Relaxed crystal structures

Sr12BiTa7O32 (P1), relaxed in HSE06:
{"group": "P1", "cell": {"a": 9.884, "b": 9.084, "c": 9.752, "alpha": 90.06, "beta": 112.27, "gamma": 90}, "sites": [["Bi", "1a", 0.0802, 0.342, 0.6619], ["Sr", "1a", 0.0083, 0.2643, 0.2479], ["Sr", "1a", 0.0068, 0.7336, 0.7483], ["Sr", "1a", 0.4744, 0.7386, 0.2484], ["Sr", "1a", 0.4677, 0.2585, 0.7508], ["Sr", "1a", 0.1912, 0.0362, 0.0081], ["Sr", "1a", 0.8124, 0.0477, 0.4898], ["Sr", "1a", 0.8128, 0.9482, 0.9922], ["Sr", "1a", 0.1904, 0.9633, 0.5122], ["Sr", "1a", 0.6809, 0.5614, 0.0041], ["Sr", "1a", 0.3158, 0.5706, 0.4969], ["Sr", "1a", 0.3179, 0.4298, -0.0003], ["Sr", "1a", 0.6802, 0.4362, 0.504], ["Ta", "1a", 0.9003, 0.3517, 0.876], ["Ta", "1a", 0.9021, 0.6486, 0.3686], ["Ta", "1a", 0.0806, 0.6616, 0.163], ["Ta", "1a", 0.5678, 0.8587, 0.6212], ["Ta", "1a", 0.435, 0.8495, 0.8821], ["Ta", "1a", 0.4344, 0.1479, 0.3824], ["Ta", "1a", 0.567, 0.1392, 0.1217], ["O", "1a", 0.9429, 0.4788, 0.0477], ["O", "1a", 0.0482, 0.5257, 0.336], ["O", "1a", 0.0498, 0.4721, 0.8414], ["O", "1a", 0.9394, 0.523, 0.5468], ["O", "1a", 0.4565, 0.9422, 0.0874], ["O", "1a", 0.5425, 0.9481, 0.4142], ["O", "1a", 0.5441, 0.0478, 0.9156], ["O", "1a", 0.4603, 0.0568, 0.5889], ["O", "1a", 0.04, 0.1937, 0.4954], ["O", "1a", 0.9519, 0.1783, 0.9862], ["O", "1a", 0.9524, 0.8191, 0.4846], ["O", "1a", 0.0447, 0.7966, 0.0061], ["O", "1a", 0.5558, 0.6775, 0.5226], ["O", "1a", 0.4479, 0.6708, 0.984], ["O", "1a", 0.4433, 0.3282, 0.4811], ["O", "1a", 0.5585, 0.3204, 0.0258], ["O", "1a", 0.2099, 0.2143, 0.8302], ["O", "1a", 0.8814, 0.2674, 0.6781], ["O", "1a", 0.8788, 0.7292, 0.1734], ["O", "1a", 0.1809, 0.7795, 0.3249], ["O", "1a", 0.6207, 0.7885, 0.8472], ["O", "1a", 0.3847, 0.8021, 0.6578], ["O", "1a", 0.384, 0.1978, 0.1593], ["O", "1a", 0.6205, 0.2086, 0.3487], ["O", "1a", 0.2317, 0.1082, 0.3072], ["O", "1a", 0.7681, 0.091, 0.1993], ["O", "1a", 0.7701, 0.9034, 0.6988], ["O", "1a", 0.2313, 0.8837, 0.8076], ["O", "1a", 0.7059, 0.5939, 0.2966], ["O", "1a", 0.2545, 0.5625, 0.1828], ["O", "1a", 0.266, 0.4536, 0.6899], ["O", "1a", 0.7037, 0.4015, 0.7977]]}

Sr3Ta2O8 (Pc), relaxed in HSE06:
{"group": "Pc", "cell": {"a": 9.864, "b": 9.056, "c": 9.728, "beta": 112.37}, "sites": [["Sr", "2a", 0, 0.0353, 0], ["Sr", "2a", 0.1253, 0.4303, 0.9876], ["Sr", "2a", 0.2847, 0.262, 0.7378], ["Sr", "2a", 0.4936, 0.4375, 0.4938], ["Sr", "2a", 0.6246, 0.0507, 0.482], ["Sr", "2a", 0.8171, 0.2665, 0.2369], ["Ta", "2a", 0.2447, 0.1489, 0.3706], ["Ta", "2a", 0.3779, 0.141, 0.1103], ["Ta", "2a", 0.7139, 0.3524, 0.8608], ["Ta", "2a", 0.8911, 0.3384, 0.6522], ["O", "2a", 0.041, 0.1105, 0.2956], ["O", "2a", 0.066, 0.4378, 0.6715], ["O", "2a", 0.1934, 0.1988, 0.1466], ["O", "2a", 0.2554, 0.3295, 0.4702], ["O", "2a", 0.2692, 0.0574, 0.5774], ["O", "2a", 0.3531, 0.0507, 0.9032], ["O", "2a", 0.366, 0.3225, 0.012], ["O", "2a", 0.4309, 0.2095, 0.3365], ["O", "2a", 0.5167, 0.4063, 0.7854], ["O", "2a", 0.5804, 0.0957, 0.1878], ["O", "2a", 0.6907, 0.2695, 0.6637], ["O", "2a", 0.7551, 0.4794, 0.036], ["O", "2a", 0.7634, 0.1793, 0.9745], ["O", "2a", 0.8548, 0.2026, 0.4943], ["O", "2a", 0.8604, 0.473, 0.8243], ["O", "2a", 0.9949, 0.2195, 0.8141]]}
